Relaxed structures from a DFT study of GaEt3 adsorbed on fluorinated bixbyite In2O3(111), with 10.1 F per nm²

They can include metastable forms and reference structures, such as a clean host or a free molecule. Learned potentials proposed many of the starting structures, and made any amorphous part.

A slab (C6F18GaH15In48O63), relaxed in r2SCAN+rVV10 with the first 40 atoms held:
151
Lattice="14.3236 0 0 -7.1618 12.4046 0 0 0 30" pbc="T T F"
O -0.072 6.263 5
O 1.769 9.211 5
O -1.705 9.331 5
O 3.417 6.011 5.369
O -3.668 6.436 5.37
O 0.243 12.359 5.369
O 10.505 0.03 5.508
O 8.788 2.981 5.468
O 1.933 3.287 5.507
O 5.347 3.3 5.468
O 7.343 6.12 5.468
O 9.039 9.083 5.508
In -0.003 8.268 5.784
In 6.966 1.944 5.857
In 9.152 5.06 5.857
In 5.36 5.396 5.857
In -1.804 5.543 5.966
In 3.259 8.071 5.965
In -1.462 11.191 5.966
In 10.611 2.016 6.104
In 3.6 2.203 6.105
In 1.517 5.307 6.093
In 7.268 8.181 6.105
In -3.327 8.433 6.094
In 1.802 11.065 6.093
In 0.326 2.225 6.333
In -5.4 11.005 6.333
In 5.066 11.575 6.333
O 1.904 0.682 6.372
O 12.775 1.308 6.37
O 6.798 10.41 6.373
O 5.116 0.781 6.595
O 11.085 4.04 6.595
O 5.277 7.579 6.595
O -0.346 4.232 6.854
O 3.665 9.989 6.854
O -3.326 10.585 6.854
O 1.596 7.308 7.069
O -1.633 7.364 7.07
O 0.03 10.133 7.069
O 7.243 2.196 7.925
O 5.421 5.045 7.938
O 8.794 5.144 7.927
O 10.554 1.816 8.218
O 3.437 2.37 8.222
O 7.462 8.175 8.239
O 1.904 4.915 8.376
O -3.931 8.281 8.37
O 1.982 11.612 8.354
O 0.313 1.999 8.512
O -5.601 11.143 8.494
O 5.312 11.677 8.473
In 5.356 1.284 8.74
In 12.584 1.349 8.785
In 10.509 4.029 8.759
In 5.601 7.09 8.791
In 6.869 10.198 8.826
In 2.058 0.84 8.861
In 7.146 4.067 8.946
In 0.008 4.186 8.989
In -3.576 10.288 8.976
In 3.564 10.324 8.974
In 8.739 1.153 9.103
In 3.772 4.288 9.139
In 8.919 6.935 9.142
In 1.758 6.993 9.117
In -2.076 7.383 9.12
In 0.259 10.484 9.137
O 5.193 9.049 9.533
O -3.224 12.322 9.508
O -1.944 3.402 9.56
O -0.29 6.331 9.601
O -1.577 9.469 9.572
O 6.852 0.108 9.673
O 3.797 6.482 9.746
O 1.825 9.054 9.735
O 10.775 5.912 9.788
O 5.471 3.084 9.921
O 8.909 3.244 9.963
O 7.067 5.892 9.954
O 12.776 0.936 10.898
O 1.826 0.851 10.988
O 7.194 10.463 10.961
O 3.736 10.784 11.049
O 0.157 4.06 11.148
O -3.811 10.152 11.146
O 9.098 0.823 11.165
O 3.29 4.155 11.218
O 8.782 7.51 11.216
F 1.686 6.485 11.327
O -2.048 7.463 11.52
O 0.183 10.576 11.535
F 5.835 7.405 11.638
In -1.588 2.953 11.686
In -1.671 9.477 11.737
In -3.616 12.24 11.703
In 0.12 0.032 11.836
In -0.378 6.178 11.791
In 5.347 9.501 11.758
In 7.154 0.22 11.859
In 3.762 6.398 11.911
In 2.013 9.582 11.919
In 4.923 3.054 12.003
F 7.04 3.529 12.041
In 7.393 5.919 12.031
In 10.517 6.441 11.961
In 10.923 0.184 12.086
O 5.226 1.021 12.059
In 9.127 2.9 12.078
In 8.784 9.386 12.147
F -2.176 4.954 12.368
In 1.688 3.746 12.55
O 9.214 4.958 12.49
F 0.25 8.191 12.538
O 3.608 8.406 12.463
O 11.039 2.217 12.634
F 5.37 5.161 12.579
F 0.088 2.046 12.929
F -2.185 10.995 13.03
F -5.413 11.441 13.005
F 5.573 11.646 12.978
F 3.087 2.381 13.219
F 6.969 9.225 13.202
F 2.417 11.291 13.234
F 7.941 1.517 13.337
F -4.124 8.21 13.287
F 0.295 5.122 13.482
F 2.868 5.31 13.499
F 7.28 6.591 13.961
H 4.957 3.8 14.361
H 5.79 2.206 14.512
H 7.628 3.813 14.536
C 5.608 3.176 14.991
H 4.387 6.34 15.125
H 5.584 8.618 15.062
H 9.709 6.419 15.196
C 6.906 3.898 15.355
Ga 6.766 5.833 15.746
H 4.987 2.971 15.867
C 5.055 8.249 15.943
H 4.055 8.7 15.937
C 4.981 6.735 15.957
H 7.379 3.383 16.198
C 9.584 6.229 16.265
H 9.696 5.155 16.429
H 8.123 7.817 16.58
C 8.245 6.746 16.759
H 10.42 6.723 16.777
H 5.576 8.634 16.822
H 4.541 6.351 16.882
H 8.09 6.552 17.824

A slab (C6F18GaH15In48O63), relaxed in r2SCAN+rVV10 with the first 40 atoms held:
151
Lattice="14.3236 0 0 -7.1618 12.4046 0 0 0 30" pbc="T T F"
O -0.072 6.263 5
O 1.769 9.211 5
O -1.705 9.331 5
O 3.417 6.011 5.369
O -3.668 6.436 5.37
O 0.243 12.359 5.369
O 10.505 0.03 5.508
O 8.788 2.981 5.468
O 1.933 3.287 5.507
O 5.347 3.3 5.468
O 7.343 6.12 5.468
O 9.039 9.083 5.508
In -0.003 8.268 5.784
In 6.966 1.944 5.857
In 9.152 5.06 5.857
In 5.36 5.396 5.857
In -1.804 5.543 5.966
In 3.259 8.071 5.965
In -1.462 11.191 5.966
In 10.611 2.016 6.104
In 3.6 2.203 6.105
In 1.517 5.307 6.093
In 7.268 8.181 6.105
In -3.327 8.433 6.094
In 1.802 11.065 6.093
In 0.326 2.225 6.333
In -5.4 11.005 6.333
In 5.066 11.575 6.333
O 1.904 0.682 6.372
O 12.775 1.308 6.37
O 6.798 10.41 6.373
O 5.116 0.781 6.595
O 11.085 4.04 6.595
O 5.277 7.579 6.595
O -0.346 4.232 6.854
O 3.665 9.989 6.854
O -3.326 10.585 6.854
O 1.596 7.308 7.069
O -1.633 7.364 7.07
O 0.03 10.133 7.069
O 7.244 2.194 7.924
O 5.42 5.045 7.937
O 8.794 5.143 7.926
O 10.554 1.816 8.219
O 3.437 2.368 8.222
O 7.461 8.175 8.239
O 1.904 4.917 8.372
O -3.931 8.28 8.369
O 1.981 11.613 8.353
O 0.315 1.999 8.514
O -5.601 11.145 8.496
O 5.313 11.677 8.473
In 5.356 1.282 8.738
In 12.586 1.349 8.786
In 10.509 4.028 8.759
In 5.599 7.09 8.79
In 6.87 10.198 8.828
In 2.059 0.841 8.867
In 7.147 4.067 8.941
In 0.009 4.186 8.989
In -3.576 10.286 8.976
In 3.564 10.325 8.974
In 8.739 1.154 9.104
In 3.77 4.289 9.135
In 8.918 6.935 9.14
In 1.758 6.994 9.116
In -2.076 7.382 9.12
In 0.259 10.485 9.137
O 5.194 9.049 9.534
O -3.222 12.32 9.51
O -1.943 3.402 9.56
O -0.289 6.33 9.6
O -1.577 9.469 9.571
O 6.851 0.11 9.675
O 3.797 6.482 9.748
O 1.825 9.056 9.733
O 10.773 5.911 9.787
O 5.472 3.083 9.916
O 8.908 3.245 9.965
O 7.065 5.891 9.951
O 12.784 0.937 10.9
O 1.835 0.854 11
O 7.196 10.462 10.965
O 3.739 10.788 11.047
O 0.158 4.061 11.15
O -3.813 10.145 11.147
O 9.098 0.823 11.165
O 3.278 4.147 11.208
O 8.78 7.506 11.215
F 1.685 6.493 11.326
O -2.049 7.459 11.514
O 0.183 10.578 11.533
F 5.835 7.403 11.645
In -1.585 2.953 11.687
In -1.668 9.471 11.737
In -3.611 12.229 11.704
In 0.125 0.032 11.84
In -0.378 6.177 11.791
In 5.35 9.502 11.759
In 7.151 0.221 11.861
In 3.76 6.403 11.913
In 2.013 9.587 11.916
In 4.916 3.053 11.989
F 7.036 3.519 12.049
In 7.39 5.91 12.023
In 10.516 6.437 11.958
In 10.926 0.185 12.086
O 5.223 1.022 12.071
In 9.126 2.897 12.081
In 8.781 9.38 12.151
F -2.177 4.953 12.369
O 9.212 4.955 12.495
F 0.244 8.193 12.539
O 3.608 8.412 12.457
O 11.041 2.217 12.634
In 1.69 3.747 12.554
F 5.361 5.149 12.561
F 0.101 2.05 12.933
F -2.183 10.989 13.03
F -5.412 11.434 13.009
F 5.576 11.649 12.979
F 6.964 9.219 13.212
F 2.421 11.292 13.234
F 7.944 1.505 13.34
F 3.127 2.433 13.26
F -4.12 8.202 13.284
F 0.291 5.121 13.484
F 2.858 5.322 13.491
F 7.271 6.582 13.953
H 7.806 3.729 14.514
H 5.183 3.947 14.455
H 5.832 2.292 14.695
H 4.973 7.519 14.713
C 5.774 3.303 15.117
H 9.736 6.177 15.327
C 7.164 3.885 15.389
H 4.287 6.055 15.424
H 8.754 8.532 15.565
C 4.704 7.037 15.655
Ga 7.35 5.808 15.792
H 5.176 3.226 16.029
H 3.892 7.628 16.099
H 7.642 3.312 16.19
C 9.189 6.513 16.22
C 9.248 8.014 16.392
H -4.043 8.382 16.422
C 5.9 6.961 16.589
H 6.343 7.941 16.77
H 9.579 5.974 17.087
H 8.765 8.329 17.319
H 5.647 6.509 17.553

A slab (C6F18GaH15In48O63), relaxed in r2SCAN+rVV10 with the first 40 atoms held:
151
Lattice="14.3236 0 0 -7.1618 12.4046 0 0 0 30" pbc="T T F"
O -0.072 6.263 5
O 1.769 9.211 5
O -1.705 9.331 5
O 3.417 6.011 5.369
O -3.668 6.436 5.37
O 0.243 12.359 5.369
O 10.505 0.03 5.508
O 8.788 2.981 5.468
O 1.933 3.287 5.507
O 5.347 3.3 5.468
O 7.343 6.12 5.468
O 9.039 9.083 5.508
In -0.003 8.268 5.784
In 6.966 1.944 5.857
In 9.152 5.06 5.857
In 5.36 5.396 5.857
In -1.804 5.543 5.966
In 3.259 8.071 5.965
In -1.462 11.191 5.966
In 10.611 2.016 6.104
In 3.6 2.203 6.105
In 1.517 5.307 6.093
In 7.268 8.181 6.105
In -3.327 8.433 6.094
In 1.802 11.065 6.093
In 0.326 2.225 6.333
In -5.4 11.005 6.333
In 5.066 11.575 6.333
O 1.904 0.682 6.372
O 12.775 1.308 6.37
O 6.798 10.41 6.373
O 5.116 0.781 6.595
O 11.085 4.04 6.595
O 5.277 7.579 6.595
O -0.346 4.232 6.854
O 3.665 9.989 6.854
O -3.326 10.585 6.854
O 1.596 7.308 7.069
O -1.633 7.364 7.07
O 0.03 10.133 7.069
O 7.242 2.193 7.923
O 5.42 5.043 7.935
O 8.793 5.144 7.927
O 10.557 1.812 8.217
O 3.435 2.369 8.221
O 7.462 8.175 8.238
O 1.903 4.917 8.373
O -3.932 8.284 8.369
O 1.983 11.612 8.355
O 0.314 1.999 8.512
O -5.602 11.144 8.497
O 5.314 11.673 8.474
In 5.357 1.284 8.738
In 12.586 1.347 8.785
In 10.51 4.03 8.759
In 5.599 7.087 8.787
In 6.871 10.196 8.83
In 2.058 0.841 8.864
In 7.148 4.066 8.943
In 0.007 4.188 8.989
In -3.575 10.288 8.977
In 3.566 10.322 8.976
In 8.741 1.152 9.105
In 3.769 4.29 9.134
In 8.92 6.936 9.142
In 1.759 6.994 9.118
In -2.075 7.386 9.118
In 0.26 10.488 9.138
O 5.196 9.044 9.54
O -3.221 12.322 9.509
O -1.943 3.4 9.56
O -0.289 6.332 9.6
O -1.575 9.472 9.572
O 6.853 0.112 9.679
O 3.798 6.482 9.747
O 1.826 9.056 9.735
O 10.78 5.916 9.779
O 5.468 3.085 9.915
O 7.06 5.894 9.949
O 8.91 3.232 9.951
O 12.782 0.934 10.899
O 1.83 0.848 10.993
O 7.193 10.458 10.969
O 0.159 4.062 11.147
O -3.809 10.152 11.148
O 3.74 10.782 11.051
O 9.1 0.82 11.172
O 3.282 4.161 11.212
O 8.777 7.512 11.214
F 1.684 6.491 11.327
O -2.048 7.468 11.519
O 0.186 10.582 11.538
In -1.583 2.952 11.685
F 5.827 7.378 11.668
In -1.665 9.48 11.737
In -3.611 12.238 11.704
In 0.123 0.031 11.839
In -0.379 6.181 11.79
In 5.349 9.489 11.761
In 7.153 0.227 11.868
In 3.761 6.387 11.917
In 2.015 9.583 11.919
In 4.917 3.058 11.989
F 7.047 3.537 12.02
In 7.387 5.905 12.024
In 10.52 6.447 11.957
In 10.93 0.18 12.09
O 5.225 1.029 12.07
In 9.137 2.893 12.071
In 8.783 9.385 12.148
F -2.175 4.955 12.356
O 9.221 4.951 12.414
F 0.248 8.195 12.537
O 3.608 8.401 12.458
O 11.048 2.212 12.639
In 1.685 3.756 12.555
F 5.354 5.127 12.611
F 0.097 2.05 12.931
F -2.181 10.999 13.029
F -5.417 11.436 13.01
F 5.58 11.641 12.982
F 3.101 2.405 13.224
F 6.966 9.184 13.205
F 2.422 11.291 13.237
F 7.931 1.54 13.341
F -4.131 8.212 13.292
F 0.28 5.121 13.484
F 2.847 5.322 13.502
F 7.339 6.456 13.998
H 6.082 3.232 14.212
H 8.769 3.853 14.689
H 10.2 6.033 14.779
H 4.606 2.811 15.123
C 5.604 3.249 15.204
H 11.13 4.577 15.151
H 4.874 5.29 15.257
C 10.294 5.2 15.487
C 9.001 4.421 15.602
H 6.39 8.487 15.634
H 6.215 2.56 15.792
C 5.587 4.66 15.796
Ga 7.346 5.558 15.794
H 9.021 3.715 16.437
H 10.578 5.638 16.446
H 8.647 7.658 16.386
C 6.553 8.205 16.675
H 5.218 4.611 16.826
C 7.727 7.25 16.811
H 5.625 7.771 17.056
H 6.728 9.129 17.241
H 7.922 6.966 17.849

A slab (C6F18GaH15In48O63), relaxed in r2SCAN+rVV10 with the first 40 atoms held:
151
Lattice="14.3236 0 0 -7.1618 12.4046 0 0 0 30" pbc="T T F"
O -0.072 6.263 5
O 1.769 9.211 5
O -1.705 9.331 5
O 3.417 6.011 5.369
O -3.668 6.436 5.37
O 0.243 12.359 5.369
O 10.505 0.03 5.508
O 8.788 2.981 5.468
O 1.933 3.287 5.507
O 5.347 3.3 5.468
O 7.343 6.12 5.468
O 9.039 9.083 5.508
In -0.003 8.268 5.784
In 6.966 1.944 5.857
In 9.152 5.06 5.857
In 5.36 5.396 5.857
In -1.804 5.543 5.966
In 3.259 8.071 5.965
In -1.462 11.191 5.966
In 10.611 2.016 6.104
In 3.6 2.203 6.105
In 1.517 5.307 6.093
In 7.268 8.181 6.105
In -3.327 8.433 6.094
In 1.802 11.065 6.093
In 0.326 2.225 6.333
In -5.4 11.005 6.333
In 5.066 11.575 6.333
O 1.904 0.682 6.372
O 12.775 1.308 6.37
O 6.798 10.41 6.373
O 5.116 0.781 6.595
O 11.085 4.04 6.595
O 5.277 7.579 6.595
O -0.346 4.232 6.854
O 3.665 9.989 6.854
O -3.326 10.585 6.854
O 1.596 7.308 7.069
O -1.633 7.364 7.07
O 0.03 10.133 7.069
O 7.243 2.196 7.924
O 5.421 5.044 7.938
O 8.794 5.143 7.927
O 10.554 1.816 8.218
O 3.437 2.37 8.222
O 7.462 8.174 8.239
O 1.904 4.915 8.376
O -3.931 8.281 8.37
O 1.982 11.612 8.354
O 0.313 1.999 8.512
O -5.601 11.143 8.495
O 5.313 11.677 8.473
In 5.356 1.284 8.74
In 12.585 1.349 8.785
In 10.509 4.029 8.759
In 5.601 7.089 8.79
In 6.87 10.198 8.826
In 2.058 0.84 8.861
In 7.147 4.067 8.945
In 0.008 4.186 8.989
In -3.575 10.287 8.976
In 3.564 10.323 8.974
In 8.739 1.153 9.102
In 3.772 4.288 9.138
In 8.919 6.935 9.142
In 1.758 6.993 9.116
In -2.076 7.383 9.12
In 0.26 10.484 9.137
O 5.193 9.049 9.533
O -3.223 12.321 9.508
O -1.944 3.402 9.56
O -0.29 6.331 9.601
O -1.577 9.469 9.572
O 6.852 0.108 9.673
O 3.797 6.482 9.746
O 1.825 9.054 9.735
O 10.775 5.912 9.788
O 5.471 3.084 9.921
O 8.91 3.243 9.963
O 7.067 5.891 9.954
O 12.777 0.935 10.898
O 1.827 0.85 10.989
O 7.194 10.463 10.961
O 3.736 10.784 11.049
O 0.157 4.061 11.149
O -3.811 10.15 11.146
O 9.098 0.822 11.164
O 3.289 4.155 11.217
O 8.782 7.509 11.216
F 1.687 6.485 11.327
O -2.048 7.462 11.52
O 0.183 10.576 11.535
F 5.835 7.404 11.64
In -1.587 2.953 11.685
In -1.671 9.476 11.737
In -3.616 12.239 11.703
In 0.121 0.032 11.836
In -0.378 6.178 11.791
In 5.348 9.5 11.757
In 7.154 0.22 11.858
In 3.763 6.398 11.91
In 2.013 9.582 11.918
In 4.922 3.053 12.001
F 7.04 3.525 12.042
In 7.393 5.917 12.031
In 10.518 6.44 11.961
In 10.924 0.183 12.086
O 5.226 1.02 12.061
In 9.128 2.899 12.078
In 8.785 9.385 12.147
F -2.175 4.954 12.369
O 9.214 4.957 12.49
F 0.251 8.191 12.538
O 3.609 8.405 12.461
O 11.04 2.216 12.634
In 1.688 3.747 12.55
F 5.37 5.158 12.578
F 0.089 2.046 12.929
F -2.185 10.994 13.03
F -5.413 11.44 13.005
F 5.574 11.645 12.978
F 3.089 2.385 13.222
F 6.97 9.222 13.202
F 2.419 11.291 13.234
F 7.944 1.513 13.337
F -4.124 8.209 13.287
F 0.296 5.123 13.482
F 2.87 5.311 13.5
F 7.278 6.582 13.963
H 4.971 3.797 14.365
H 5.791 2.196 14.516
H 7.639 3.794 14.529
C 5.619 3.168 14.995
H 5.551 8.55 15.018
H 4.395 6.257 15.188
H 9.744 6.354 15.189
C 6.924 3.88 15.353
Ga 6.804 5.814 15.755
H 4.999 2.97 15.873
C 5.055 8.201 15.926
H 4.048 8.637 15.936
C 5.003 6.69 15.989
H 7.397 3.36 16.192
C 9.621 6.196 16.264
H 9.727 5.126 16.457
H 8.175 7.803 16.544
C 8.284 6.735 16.747
H -3.862 6.698 16.759
H 5.597 8.623 16.775
H 4.606 6.325 16.941
H 8.134 6.571 17.817

A slab (C6F18GaH15In48O63), relaxed in r2SCAN+rVV10 with the first 40 atoms held:
151
Lattice="14.3236 0 0 -7.1618 12.4046 0 0 0 30" pbc="T T F"
O -0.072 6.263 5
O 1.769 9.211 5
O -1.705 9.331 5
O 3.417 6.011 5.369
O -3.668 6.436 5.37
O 0.243 12.359 5.369
O 10.505 0.03 5.508
O 8.788 2.981 5.468
O 1.933 3.287 5.507
O 5.347 3.3 5.468
O 7.343 6.12 5.468
O 9.039 9.083 5.508
In -0.003 8.268 5.784
In 6.966 1.944 5.857
In 9.152 5.06 5.857
In 5.36 5.396 5.857
In -1.804 5.543 5.966
In 3.259 8.071 5.965
In -1.462 11.191 5.966
In 10.611 2.016 6.104
In 3.6 2.203 6.105
In 1.517 5.307 6.093
In 7.268 8.181 6.105
In -3.327 8.433 6.094
In 1.802 11.065 6.093
In 0.326 2.225 6.333
In -5.4 11.005 6.333
In 5.066 11.575 6.333
O 1.904 0.682 6.372
O 12.775 1.308 6.37
O 6.798 10.41 6.373
O 5.116 0.781 6.595
O 11.085 4.04 6.595
O 5.277 7.579 6.595
O -0.346 4.232 6.854
O 3.665 9.989 6.854
O -3.326 10.585 6.854
O 1.596 7.308 7.069
O -1.633 7.364 7.07
O 0.03 10.133 7.069
O 7.247 2.197 7.933
O 5.412 5.042 7.942
O 8.787 5.152 7.947
O 10.555 1.819 8.231
O 3.438 2.364 8.23
O 7.456 8.173 8.248
O 1.898 4.923 8.402
O -3.933 8.28 8.388
O 1.98 11.602 8.388
O 0.311 1.998 8.535
O -5.59 11.155 8.509
O 5.301 11.66 8.498
In 5.359 1.276 8.721
In 5.589 7.089 8.749
In 12.585 1.343 8.786
In 10.513 4.03 8.759
In 6.886 10.204 8.791
In 2.061 0.846 8.878
In 7.147 4.071 8.936
In -0.003 4.182 8.993
In -3.567 10.292 8.967
In 3.561 10.313 8.972
In 8.744 1.156 9.112
In 3.765 4.279 9.112
In 8.918 6.942 9.149
In 1.734 6.999 9.113
In -2.077 7.381 9.117
In 0.236 10.499 9.129
O -3.212 12.322 9.536
O -1.947 3.395 9.59
O -0.295 6.333 9.631
O 5.21 9.037 9.568
O -1.575 9.461 9.591
O 6.854 0.127 9.697
O 10.771 5.915 9.819
O 3.793 6.513 9.757
O 1.815 9.058 9.784
O 5.467 3.084 9.92
O 8.906 3.247 9.988
O 7.002 5.897 9.977
O 12.778 0.908 10.927
O 1.868 0.894 11.044
O 7.245 10.465 10.964
O -3.815 10.136 11.149
O 3.729 10.694 11.111
O 9.119 0.794 11.188
O 0.164 4.068 11.181
O 3.292 4.177 11.231
O 8.744 7.482 11.245
F 1.705 6.545 11.365
O -2.049 7.465 11.596
O 0.12 10.614 11.59
In -1.589 2.948 11.7
In 5.433 9.537 11.685
In -3.596 12.219 11.716
In 0.152 0.05 11.846
In -0.377 6.18 11.811
F 5.722 7.373 11.82
In -1.706 9.49 11.755
In 7.149 0.264 11.873
In 3.772 6.272 11.862
In 1.933 9.618 11.902
In 4.924 3.039 11.969
In 7.388 5.867 12.014
In 10.514 6.425 11.976
In 10.943 0.161 12.095
O 5.222 1.023 12.148
In 9.157 2.891 12.088
F 7.037 3.526 12.073
In 8.796 9.376 12.146
F -2.175 4.942 12.415
O 9.202 4.948 12.538
In 1.685 3.734 12.582
F 0.286 8.215 12.577
O 11.055 2.192 12.674
O 3.529 8.376 12.71
F 5.384 5.108 12.753
F 0.115 2.053 12.978
F -5.45 11.406 13.048
F 5.586 11.577 12.995
F -2.277 10.966 13.098
F 6.926 9.154 13.228
F 2.456 11.229 13.296
F 7.966 1.552 13.374
F 3.192 2.546 13.36
F -4.202 8.187 13.353
F 0.329 5.153 13.523
F 2.88 5.379 13.54
F 7.46 6.573 14.024
C 3.714 8.48 14.154
H 4.488 7.747 14.42
H 4.097 9.481 14.374
H 2.026 7.24 14.672
H 1.706 8.992 14.736
H 6.623 4.121 14.873
C 2.448 8.212 14.926
H 4.601 5.63 15.268
H 6.285 10.216 15.344
Ga 6.638 7.071 15.615
H 8.368 8.843 15.615
C 6.155 4.24 15.852
H 5.449 3.415 15.978
C 5.43 5.586 15.98
H 2.67 8.231 15.996
C 7.512 8.674 16.271
C 6.61 9.911 16.338
H 6.938 4.117 16.603
H 7.15 10.753 16.776
H 5 5.711 16.977
H 5.723 9.742 16.953
H 7.906 8.433 17.264

A slab (C6F18GaH15In48O63, net moment 2 μB), relaxed in r2SCAN+rVV10 with the first 40 atoms held:
151
Lattice="14.3236 0 0 -7.1618 12.4046 0 0 0 30" pbc="T T F"
O -0.072 6.263 5
O 1.769 9.211 5
O -1.705 9.331 5
O 3.417 6.011 5.369
O -3.668 6.436 5.37
O 0.243 12.359 5.369
O 10.505 0.03 5.508
O 8.788 2.981 5.468
O 1.933 3.287 5.507
O 5.347 3.3 5.468
O 7.343 6.12 5.468
O 9.039 9.083 5.508
In -0.003 8.268 5.784
In 6.966 1.944 5.857
In 9.152 5.06 5.857
In 5.36 5.396 5.857
In -1.804 5.543 5.966
In 3.259 8.071 5.965
In -1.462 11.191 5.966
In 10.611 2.016 6.104
In 3.6 2.203 6.105
In 1.517 5.307 6.093
In 7.268 8.181 6.105
In -3.327 8.433 6.094
In 1.802 11.065 6.093
In 0.326 2.225 6.333
In -5.4 11.005 6.333
In 5.066 11.575 6.333
O 1.904 0.682 6.372
O 12.775 1.308 6.37
O 6.798 10.41 6.373
O 5.116 0.781 6.595
O 11.085 4.04 6.595
O 5.277 7.579 6.595
O -0.346 4.232 6.854
O 3.665 9.989 6.854
O -3.326 10.585 6.854
O 1.596 7.308 7.069
O -1.633 7.364 7.07
O 0.03 10.133 7.069
O 7.248 2.19 7.928
O 5.419 5.041 7.936
O 8.795 5.146 7.932
O 10.554 1.82 8.227
O 3.439 2.367 8.229
O 7.46 8.175 8.243
O 1.899 4.919 8.384
O -3.931 8.279 8.381
O 1.981 11.613 8.364
O 0.314 2 8.522
O -5.598 11.146 8.506
O 5.312 11.672 8.481
In 5.358 1.276 8.729
In 12.587 1.347 8.785
In 10.514 4.029 8.756
In 5.595 7.092 8.771
In 6.872 10.199 8.825
In 2.059 0.842 8.871
In 7.147 4.068 8.926
In 0.003 4.188 8.989
In -3.572 10.287 8.976
In 3.565 10.321 8.972
In 8.742 1.153 9.11
In 3.767 4.292 9.125
In 8.916 6.936 9.141
In 1.751 6.998 9.115
In -2.077 7.383 9.119
In 0.259 10.488 9.135
O -3.217 12.319 9.523
O -1.944 3.402 9.573
O -0.295 6.334 9.611
O 5.198 9.042 9.551
O -1.572 9.468 9.58
O 6.851 0.114 9.691
O 3.798 6.488 9.741
O 1.824 9.057 9.744
O 10.769 5.91 9.803
O 5.473 3.083 9.914
O 8.906 3.256 9.974
O 7.047 5.885 9.953
O 12.785 0.933 10.909
O 1.847 0.86 11.015
O 7.197 10.454 10.977
O 3.736 10.783 11.053
O 9.1 0.829 11.182
O 0.161 4.071 11.162
O 3.295 4.187 11.223
O 8.764 7.489 11.229
O -3.811 10.134 11.155
F 1.685 6.493 11.335
O -2.056 7.464 11.548
O 0.189 10.585 11.558
In -1.579 2.952 11.692
F 5.836 7.37 11.706
In -1.657 9.477 11.741
In 5.349 9.495 11.748
In -3.603 12.22 11.706
In 0.131 0.033 11.843
In -0.382 6.183 11.797
In 7.153 0.231 11.87
In 3.767 6.39 11.894
In 2.02 9.585 11.917
In 4.916 3.051 11.964
In 7.387 5.886 12.012
In 10.512 6.428 11.96
In 10.936 0.183 12.09
O 5.223 1.026 12.113
In 9.141 2.898 12.073
F 7.032 3.536 12.075
In 8.778 9.377 12.145
F -2.181 4.95 12.389
O 9.2 4.955 12.547
O 3.615 8.401 12.478
O 11.048 2.217 12.65
In 1.693 3.77 12.562
F 0.253 8.194 12.558
F 5.361 5.134 12.683
F 0.109 2.058 12.948
F -5.419 11.424 13.024
F 5.583 11.642 12.994
F -2.195 10.981 13.051
F 6.96 9.193 13.228
F 3.146 2.49 13.296
F -4.18 8.174 13.328
F 2.448 11.283 13.259
F 7.941 1.539 13.362
F 0.298 5.137 13.503
F 2.869 5.361 13.527
F 7.299 6.55 14.011
H 5.087 3.703 14.582
H 7.693 3.721 14.659
H 5.475 8.284 14.863
H 5.844 2.158 15.007
H 4.626 5.842 15.035
C 5.706 3.194 15.326
H 3.804 8.227 15.365
C 7.049 3.887 15.528
H 9.761 7.217 15.569
C 4.824 7.952 15.676
Ga 7.075 5.834 15.759
C 4.881 6.486 15.874
H 5.109 3.179 16.24
H 7.575 3.451 16.383
H 7.636 8.163 16.518
C 9.501 7.048 16.616
H 5.065 8.509 16.58
C 7.992 7.184 16.842
H 4.648 6.074 16.853
H 9.875 6.064 16.905
H -4.274 7.788 17.206
H 7.728 7.062 17.895
